Relaxed structures: P6/mmm YSi2(10-10) on P63mc MoN(10-10)

2 cells of YSi2(10-10) on 1 of MoN(10-10), with [1-21-3] along [0001]; the film is strained by +1.4% and −1.4% in the plane and +0.5% along its normal. The learned potential PET-MAD placed the film on the substrate, for up to three pairs of terminations. DFT then relaxed up to 6 Å on each side of the interface, with the rest of the substrate held and the rest of the film rigid, and the same atoms of each slab alone.

The interface (24 Mo, 24 N, 16 Si and 8 Y atoms), relaxed in r2SCAN+rVV10:
72
Lattice="5.6371 0 0 0 5.7333 0 0 0 40.96" pbc="T T F"
N 4.214 1.425 6.642
N 4.211 4.296 6.643
Mo 2.943 5.731 7.344
Mo 2.887 2.859 7.428
Mo 5.54 2.867 7.377
Mo 5.578 5.729 7.429
N 1.404 1.426 7.858
N 1.407 4.297 7.856
N 4.151 5.726 8.945
N 4.276 2.859 8.959
Mo 0.027 1.347 9.681
Mo 2.785 1.515 9.739
Mo 2.787 4.21 9.741
Mo 0.027 4.372 9.679
N 1.301 2.862 10.551
N 1.45 5.728 10.553
N 4.258 1.433 11.369
N 4.256 4.3 11.368
Mo 2.828 2.867 12.091
Mo 2.793 0 12.224
Mo 5.612 0 12.224
Mo 0.01 2.867 12.358
N 1.456 1.432 13.051
N 1.456 4.301 13.051
N 4.275 0 13.878
N 4.097 2.867 13.879
Mo 0.01 1.549 14.64
Mo 0.01 4.184 14.64
Mo 2.828 1.318 14.774
Mo 2.828 4.416 14.774
N 1.466 2.863 15.548
N 1.274 5.727 15.525
N 4.311 1.42 16.363
N 4.245 4.28 16.359
Mo 2.824 0.039 17.062
Mo 2.799 2.774 17.231
Mo 5.616 2.912 17.218
Mo 0.022 5.654 17.299
N 1.429 1.407 18.017
N 1.52 4.278 18.031
N 4.08 5.705 18.762
N 4.261 2.853 18.85
Mo 5.602 1.285 19.563
Mo 5.606 4.4 19.572
Mo 2.832 1.442 19.686
Mo 2.827 4.249 19.756
N 1.44 5.725 20.386
N 0.988 2.843 20.548
Si 4.43 5.7 21.418
Si 2.277 2.818 21.718
Y 4.917 2.844 22.557
Y 1.826 5.702 22.651
Si 4.652 0 23.731
Si 1.848 2.909 23.934
Si 3.315 1.461 25.017
Si 0.407 4.376 25.024
Y 0.397 1.515 26.209
Y 3.207 4.387 26.22
Si 3.164 1.562 27.351
Si 0.346 4.428 27.351
Si 4.573 0.128 28.544
Si 1.754 2.995 28.544
Y 1.755 0.128 29.652
Y 4.573 2.995 29.652
Si 4.574 0.126 30.858
Si 1.756 2.993 30.858
Si 3.174 1.568 32.072
Si 0.355 4.434 32.072
Y 0.348 1.569 33.257
Y 3.166 4.435 33.257
Si 3.162 1.57 34.348
Si 0.343 4.437 34.348

The strained slab of P6/mmm YSi2(10-10) alone (16 Si and 8 Y atoms), relaxed in r2SCAN+rVV10:
24
Lattice="5.6371 0 0 0 5.7333 0 0 0 25.92" pbc="T T F"
Si 4.642 0.024 6.604
Si 1.823 2.89 6.604
Y 1.824 0.023 7.738
Y 4.642 2.891 7.738
Si 4.643 0.024 8.871
Si 1.824 2.89 8.871
Si 3.232 1.456 10.07
Si 0.413 4.323 10.07
Y 0.414 1.456 11.278
Y 3.233 4.323 11.278
Si 3.233 1.456 12.364
Si 0.415 4.322 12.364
Si 4.642 0.023 13.557
Si 1.823 2.889 13.557
Y 1.824 0.022 14.665
Y 4.642 2.889 14.665
Si 4.643 0.021 15.871
Si 1.825 2.887 15.871
Si 3.243 1.462 17.085
Si 0.424 4.329 17.085
Y 0.417 1.463 18.27
Y 3.235 4.33 18.27
Si 3.231 1.464 19.361
Si 0.412 4.331 19.361

The interface (24 Mo, 24 N, 16 Si and 8 Y atoms), relaxed in r2SCAN+rVV10:
72
Lattice="5.6371 0 0 0 5.7333 0 0 0 40.96" pbc="T T F"
N 4.26 2.861 6.649
N 4.222 5.728 6.638
Mo 5.546 1.385 7.39
Mo 2.896 1.468 7.403
Mo 2.896 4.26 7.402
Mo 5.545 4.346 7.389
N 1.39 2.864 7.867
N 1.437 5.729 7.871
N 4.235 1.429 8.953
N 4.244 4.292 8.953
Mo 0.046 0.001 9.684
Mo 2.782 2.87 9.65
Mo 2.799 5.723 9.688
Mo 0.021 2.856 9.766
N 1.449 1.425 10.557
N 1.438 4.301 10.557
N 4.111 2.866 11.379
N 4.286 5.732 11.367
Mo 0.01 1.549 12.162
Mo 0.01 4.184 12.162
Mo 2.828 1.318 12.296
Mo 2.828 4.416 12.296
N 1.278 0 13.056
N 1.456 2.867 13.058
N 4.275 1.435 13.884
N 4.275 4.299 13.884
Mo 2.828 0 14.578
Mo 2.793 2.867 14.711
Mo 5.612 2.867 14.711
Mo 0.01 0 14.845
N 1.468 1.444 15.535
N 1.442 4.293 15.548
N 4.101 0.003 16.369
N 4.256 2.87 16.361
Mo 0.005 1.331 17.108
Mo 0.007 4.414 17.173
Mo 2.812 1.533 17.27
Mo 2.829 4.197 17.272
N 1.431 0.005 18.004
N 1.259 2.878 18.043
N 4.36 1.459 18.784
N 4.227 4.299 18.86
Mo 2.848 0.134 19.573
Mo 2.83 2.766 19.57
Mo 0.003 5.701 19.631
Mo 5.617 2.9 19.826
N 1.375 1.425 20.389
N 1.812 4.324 20.558
Si 4.018 1.475 21.424
Si 0.535 4.361 21.742
Y 3.531 4.339 22.554
Y 0.982 1.465 22.669
Si 3.807 1.426 23.741
Si 0.978 4.241 23.957
Si 2.421 2.776 25.036
Si 5.143 5.692 25.024
Y 5.262 2.756 26.233
Y 2.432 5.629 26.217
Si 2.49 2.71 27.357
Si 5.309 5.577 27.357
Si 3.899 1.277 28.55
Si 1.08 4.144 28.55
Y 1.081 1.276 29.658
Y 3.899 4.143 29.658
Si 3.9 1.275 30.863
Si 1.082 4.142 30.863
Si 2.5 2.716 32.078
Si 5.319 5.583 32.078
Y 5.311 2.717 33.262
Y 2.492 5.584 33.262
Si 2.488 2.719 34.353
Si 5.306 5.585 34.353
